Relaxed structures: R-3m Bi(01-12) on Pm-3m BaZrO3(100)

4 cells of Bi(01-12) on 5 of BaZrO3(100), with [01-1-1] along [012]; the film is strained by +3.7% and −2.1% in the plane and +0.1% along its normal. The learned potential PET-MAD placed the film on the substrate, for up to three pairs of terminations. DFT then relaxed up to 6 Å on each side of the interface, with the rest of the substrate held and the rest of the film rigid, and the same atoms of each slab alone.

The interface (Ba25Bi32O75Zr25), relaxed in r2SCAN+rVV10:
157
Lattice="4.1947 8.3894 0 -8.3894 4.1947 0 0 0 44.8" pbc="T T F"
O -2.106 2.092 6.667
O -6.301 6.287 6.667
O -2.106 6.287 6.667
O 2.089 6.287 6.667
O -2.106 10.481 6.667
Ba -8.383 4.197 6.817
Ba -4.188 4.197 6.817
Ba 0.007 4.197 6.817
Ba -4.188 8.392 6.817
Ba 0.007 8.392 6.817
Zr -2.097 2.097 8.709
O -0.001 2.091 8.735
O -6.294 4.192 8.735
O -2.1 4.192 8.735
O 2.095 4.192 8.735
Zr -6.291 6.291 8.709
O -4.196 6.285 8.735
Zr -2.097 6.291 8.709
O -0.001 6.285 8.735
Zr 2.098 6.291 8.709
O -2.1 8.387 8.735
O 2.095 8.387 8.735
O -4.196 10.48 8.735
Zr -2.097 10.486 8.709
O -0.001 10.48 8.735
Ba 0 -0.001 10.882
O -2.098 2.096 10.86
Ba -4.195 4.194 10.882
Ba 0 4.194 10.882
O -6.293 6.29 10.86
O -2.098 6.29 10.86
O 2.097 6.29 10.86
Ba -4.194 8.389 10.882
Ba 0 8.389 10.882
O -2.098 10.485 10.86
O -4.195 2.097 12.949
Zr -2.097 2.097 12.949
O 0 2.097 12.949
O -6.292 4.195 12.949
O -2.097 4.195 12.949
O 2.097 4.195 12.949
Zr -6.292 6.292 12.949
O -4.195 6.292 12.949
Zr -2.097 6.292 12.949
O 0 6.292 12.949
Zr 2.097 6.292 12.949
O -2.097 8.389 12.949
O 2.097 8.389 12.949
O -4.195 10.487 12.949
Zr -2.097 10.487 12.949
Ba 0 0 15.046
O -2.097 2.097 15.046
Ba -4.195 4.195 15.046
Ba 0 4.195 15.046
O -6.292 6.292 15.046
O -2.097 6.292 15.046
O 2.097 6.292 15.046
Ba -4.195 8.389 15.046
Ba 0 8.389 15.046
O -2.097 10.487 15.046
O -4.195 2.097 17.144
Zr -2.097 2.097 17.144
O 0 2.097 17.144
O -6.292 4.195 17.144
O -2.097 4.195 17.144
O 2.097 4.195 17.144
Zr -6.292 6.292 17.144
O -4.195 6.292 17.144
Zr -2.097 6.292 17.144
O 0 6.292 17.144
Zr 2.097 6.292 17.144
O -2.097 8.389 17.144
O 2.097 8.389 17.144
O -4.195 10.487 17.144
Zr -2.097 10.487 17.144
Ba 0 0 19.241
O -2.097 2.097 19.241
Ba -4.195 4.195 19.241
Ba 0 4.195 19.241
O -6.292 6.292 19.241
O -2.097 6.292 19.241
O 2.097 6.292 19.241
Ba -4.195 8.389 19.241
Ba 0 8.389 19.241
O -2.097 10.487 19.241
O -4.193 2.097 21.318
Zr -2.097 2.097 21.32
O -0.001 2.099 21.318
O -6.292 4.195 21.323
O -2.096 4.196 21.33
O 2.099 4.197 21.318
Zr -6.292 6.292 21.32
O -4.192 6.292 21.329
Zr -2.096 6.294 21.318
O 0 6.292 21.319
Zr 2.097 6.291 21.318
O -2.098 8.388 21.317
O 2.097 8.389 21.328
O -4.196 10.488 21.33
Zr -2.096 10.487 21.32
O -2.097 2.094 23.441
O -6.304 6.306 23.427
O -2.079 6.304 23.443
O 2.08 6.287 23.444
O -2.081 10.473 23.428
Ba 0 0.001 23.502
Ba -4.193 4.195 23.502
Ba -0.002 4.19 23.5
Ba -4.194 8.39 23.5
Ba 0.003 8.395 23.5
O -4.187 2.095 25.425
Zr -2.095 2.098 25.436
O -0.004 2.103 25.423
O -6.291 4.195 25.388
O -2.094 4.202 25.429
Zr -6.296 6.288 25.428
O -4.195 6.293 25.41
Zr -2.094 6.306 25.431
Zr 2.094 6.281 25.432
O -6.291 8.389 25.44
O -2.096 8.392 25.443
O 2.098 8.384 25.442
O -4.191 10.488 25.405
Zr -2.09 10.493 25.427
O 0.001 6.293 25.471
Bi -2.515 3.881 28.541
Bi 0.487 4.56 28.54
Bi -0.408 8.07 28.503
Bi -4.531 10.124 28.539
Bi -3.781 6.702 28.571
Bi 2.594 8.747 28.569
Bi -6.757 5.917 28.669
Bi -1.551 10.909 28.681
Bi -2.645 3.555 31.611
Bi 0.633 4.9 31.593
Bi -3.539 6.999 31.626
Bi -0.545 7.749 31.556
Bi 2.731 9.086 31.642
Bi -4.76 9.838 31.595
Bi -6.854 5.648 31.721
Bi -1.449 11.19 31.741
Bi -2.488 3.87 35.037
Bi 0.506 4.617 35.05
Bi -6.683 5.968 35.037
Bi -3.689 6.714 35.05
Bi -0.391 8.065 35.037
Bi 2.603 8.812 35.05
Bi -4.585 10.162 35.037
Bi -1.591 10.909 35.05
Bi -1.411 0.794 38.112
Bi -5.606 2.892 38.112
Bi -2.622 3.612 38.077
Bi 0.686 4.989 38.112
Bi -6.817 5.71 38.077
Bi -3.509 7.087 38.112
Bi -0.525 7.807 38.077
Bi -4.72 9.905 38.077

The strained slab of R-3m Bi(01-12) alone (Bi32), relaxed in r2SCAN+rVV10:
32
Lattice="4.1947 8.3894 0 -8.3894 4.1947 0 0 0 23.04" pbc="T T F"
Bi -2.503 3.939 6.793
Bi 0.477 4.655 6.821
Bi -6.698 6.036 6.793
Bi -3.717 6.752 6.821
Bi -0.406 8.133 6.793
Bi 2.575 8.85 6.821
Bi -4.6 10.231 6.793
Bi -1.62 10.947 6.821
Bi -2.654 3.634 9.832
Bi -6.849 5.732 9.832
Bi -0.556 7.829 9.832
Bi -4.751 9.926 9.832
Bi -1.455 0.789 9.869
Bi -5.65 2.886 9.869
Bi 0.642 4.983 9.869
Bi -3.553 7.081 9.869
Bi -2.383 4.148 13.249
Bi -6.577 6.245 13.249
Bi -0.285 8.343 13.249
Bi -4.48 10.44 13.249
Bi 0.612 4.895 13.261
Bi -3.583 6.992 13.261
Bi 2.709 9.089 13.261
Bi -1.486 11.187 13.261
Bi -1.306 1.072 16.323
Bi -5.501 3.17 16.323
Bi -2.517 3.89 16.289
Bi 0.792 5.267 16.323
Bi -6.712 5.988 16.289
Bi -3.403 7.365 16.323
Bi -0.419 8.085 16.289
Bi -4.614 10.182 16.289

The interface (Ba25Bi32O75Zr25), relaxed in r2SCAN+rVV10:
157
Lattice="4.1947 8.3894 0 -8.3894 4.1947 0 0 0 44.8" pbc="T T F"
Zr -2.099 2.093 6.617
O 0.002 2.095 6.589
O -6.289 4.192 6.59
O -2.094 4.192 6.59
Zr -6.294 6.288 6.617
O -4.192 6.289 6.589
Zr -2.099 6.288 6.617
O 0.002 6.289 6.589
Zr 2.096 6.288 6.617
O -6.289 8.387 6.59
O -2.094 8.387 6.59
O 2.101 8.387 6.59
O -4.192 10.484 6.589
Zr -2.099 10.483 6.617
O 0.002 10.484 6.589
Ba -4.197 4.192 8.524
Ba -0.002 4.192 8.524
Ba -4.197 8.387 8.524
Ba -0.002 8.387 8.524
Ba 4.193 8.387 8.524
O -2.095 2.096 8.6
O -6.29 6.29 8.6
O -2.095 6.29 8.6
O 2.1 6.291 8.6
O -2.095 10.485 8.6
Zr -2.1 2.096 10.72
O 0.001 2.095 10.71
O -6.289 4.194 10.712
O -2.094 4.194 10.712
Zr -6.294 6.291 10.72
O -4.193 6.289 10.71
Zr -2.1 6.291 10.72
O 0.001 6.289 10.71
Zr 2.095 6.291 10.72
O -6.289 8.388 10.712
O -2.094 8.388 10.712
O 2.1 8.388 10.712
O -4.193 10.484 10.71
Zr -2.1 10.486 10.72
O 0.001 10.484 10.71
Ba 0 0 12.795
O -2.097 2.097 12.795
Ba -4.195 4.195 12.795
Ba 0 4.195 12.795
O -6.292 6.292 12.795
O -2.097 6.292 12.795
O 2.097 6.292 12.795
Ba -4.195 8.389 12.795
Ba 0 8.389 12.795
O -2.097 10.487 12.795
O -4.195 2.097 14.892
Zr -2.097 2.097 14.892
O 0 2.097 14.892
O -6.292 4.195 14.892
O -2.097 4.195 14.892
O 2.097 4.195 14.892
Zr -6.292 6.292 14.892
O -4.195 6.292 14.892
Zr -2.097 6.292 14.892
O 0 6.292 14.892
Zr 2.097 6.292 14.892
O -2.097 8.389 14.892
O 2.097 8.389 14.892
O -4.195 10.487 14.892
Zr -2.097 10.487 14.892
Ba 0 0 16.99
O -2.097 2.097 16.99
Ba -4.195 4.195 16.99
Ba 0 4.195 16.99
O -6.292 6.292 16.99
O -2.097 6.292 16.99
O 2.097 6.292 16.99
Ba -4.195 8.389 16.99
Ba 0 8.389 16.99
O -2.097 10.487 16.99
O -4.195 2.097 19.087
Zr -2.097 2.097 19.087
O 0 2.097 19.087
O -6.292 4.195 19.087
O -2.097 4.195 19.087
O 2.097 4.195 19.087
Zr -6.292 6.292 19.087
O -4.195 6.292 19.087
Zr -2.097 6.292 19.087
O 0 6.292 19.087
Zr 2.097 6.292 19.087
O -2.097 8.389 19.087
O 2.097 8.389 19.087
O -4.195 10.487 19.087
Zr -2.097 10.487 19.087
O -2.093 2.067 21.167
Ba -8.381 4.203 21.157
Ba -4.195 4.194 21.154
Ba -0.006 4.183 21.158
O -6.292 6.314 21.173
O -2.074 6.293 21.167
O 2.1 6.296 21.219
Ba -4.188 8.381 21.159
Ba -0.011 8.396 21.154
O -2.129 10.492 21.168
O -2.091 4.191 23.243
O -0.005 10.48 23.247
Zr -2.1 2.084 23.311
O 0.001 2.093 23.264
O -6.3 4.198 23.275
O 2.094 4.21 23.331
Zr -6.287 6.298 23.322
O -4.192 6.294 23.262
Zr -2.091 6.287 23.31
O 0.015 6.295 23.329
Zr 2.095 6.289 23.311
O -2.103 8.388 23.251
O 2.099 8.372 23.346
O -4.214 10.486 23.342
Zr -2.111 10.492 23.315
Ba -0.062 4.125 25.245
Ba -4.167 4.186 25.203
Ba -0.072 8.449 25.222
O -2.09 2.163 25.328
Ba -8.341 4.238 25.266
O -6.31 6.28 25.348
O -2.128 6.302 25.333
Ba -4.14 8.332 25.264
O -2.062 10.448 25.334
O 2.101 6.289 25.517
Bi 1.917 6.118 27.837
Bi -0.322 1.874 28.637
Bi -2.292 8.095 28.611
Bi -4.5 3.905 28.729
Bi -5.722 6.742 28.666
Bi -3.507 10.919 28.673
Bi -1.529 4.697 28.751
Bi 0.688 8.856 28.779
Bi 1.677 5.787 31.311
Bi -0.408 1.566 31.687
Bi -4.668 3.6 31.747
Bi -5.537 7.172 31.704
Bi -2.516 7.859 31.655
Bi -1.265 5.03 31.773
Bi -3.509 11.255 31.771
Bi 0.798 9.143 31.86
Bi -0.283 1.845 35.104
Bi -4.477 3.942 35.104
Bi -1.483 4.689 35.116
Bi 1.815 6.04 35.104
Bi -5.678 6.787 35.116
Bi -2.38 8.137 35.104
Bi 0.614 8.884 35.116
Bi -3.58 10.981 35.116
Bi -0.417 1.587 38.144
Bi -4.612 3.685 38.144
Bi 1.68 5.782 38.144
Bi -2.514 7.88 38.144
Bi -1.303 5.062 38.178
Bi -5.498 7.159 38.178
Bi 0.794 9.256 38.178
Bi -3.401 11.354 38.178
